Relaxed point defects in SrIrTeO6 (P312)

Each is one defect in a periodic cell, named by the atoms that it adds and removes. Nearby atoms may have rearranged, and its site needn't be the most stable one. Unless it was free, the lattice is the bulk crystal's, which may come from another functional.

One O vacancy (Ir8O47Sr8Te8), relaxed in r2SCAN:
71
Lattice="-0.0775 0 -10.7348 -5.3933 -8.9975 -10.7728 -5.3933 8.9975 -10.7728" pbc="T T T"
O -7.464 0.012 -25.298
O -9.804 1.66 -25.338
Ir -8.155 -1.572 -24.223
Te -8.164 1.477 -24.229
O -8.88 0.012 -23.191
O -9.116 2.781 -23.15
O -6.45 -1.704 -23.122
O -6.534 1.661 -23.112
O -6.444 7.294 -23.113
Sr -8.121 4.382 -21.487
Sr -5.475 8.98 -21.498
O -7.379 -0.014 -20.09
O -4.812 -4.496 -19.885
O -7.11 -2.767 -19.942
O -9.767 1.59 -19.913
O -7.115 6.129 -19.901
O -7.223 2.751 -19.783
O -4.758 4.509 -19.822
Ir -8.173 -1.491 -18.86
Te -8.129 1.263 -18.857
Ir -5.412 -6.007 -18.8
Te -5.504 -2.959 -18.812
Ir -5.478 2.897 -18.773
Te -5.479 5.973 -18.79
O -6.186 -4.447 -17.763
O -6.444 -1.639 -17.761
O -3.903 -6.217 -17.674
O -3.856 -2.8 -17.709
O -6.401 1.585 -17.723
O -3.734 2.794 -17.726
O -6.167 4.503 -17.717
O -3.877 6.284 -17.658
O -6.444 7.299 -17.742
Sr -2.811 -4.524 -16.117
Sr -5.377 -0.066 -16.123
Sr -2.809 4.487 -16.132
O -7.051 -2.843 -14.558
O -7.135 2.798 -14.554
O -7.055 6.164 -14.557
O -4.723 -4.489 -14.502
O -4.463 -1.731 -14.514
O -2.082 0.009 -14.496
O -4.408 1.667 -14.538
O -4.718 4.514 -14.496
O -4.475 7.288 -14.536
Ir -5.429 -6.075 -13.466
Ir -5.431 2.931 -13.452
Te -5.423 -3.028 -13.436
Ir -2.765 -1.581 -13.424
Te -2.772 1.489 -13.439
Te -5.42 5.982 -13.446
O -6.137 -4.499 -12.395
O -3.452 0.012 -12.387
O -3.725 2.786 -12.354
O -6.129 4.514 -12.391
O -3.776 -2.852 -12.333
O -1.134 1.661 -12.343
O -3.779 6.169 -12.35
Sr -5.34 -0.028 -10.788
Sr -2.765 4.468 -10.726
O -4.436 -1.707 -9.173
O -2.076 0.023 -9.169
O -4.351 1.696 -9.162
O -4.48 7.297 -9.153
O -1.749 2.822 -9.118
Ir -2.736 -1.56 -8.079
Te -2.692 1.495 -8.062
O -3.425 0.025 -7.027
O -1.078 1.575 -6.994
Sr -0.155 -0.052 -5.328
O -1.747 2.79 -3.786
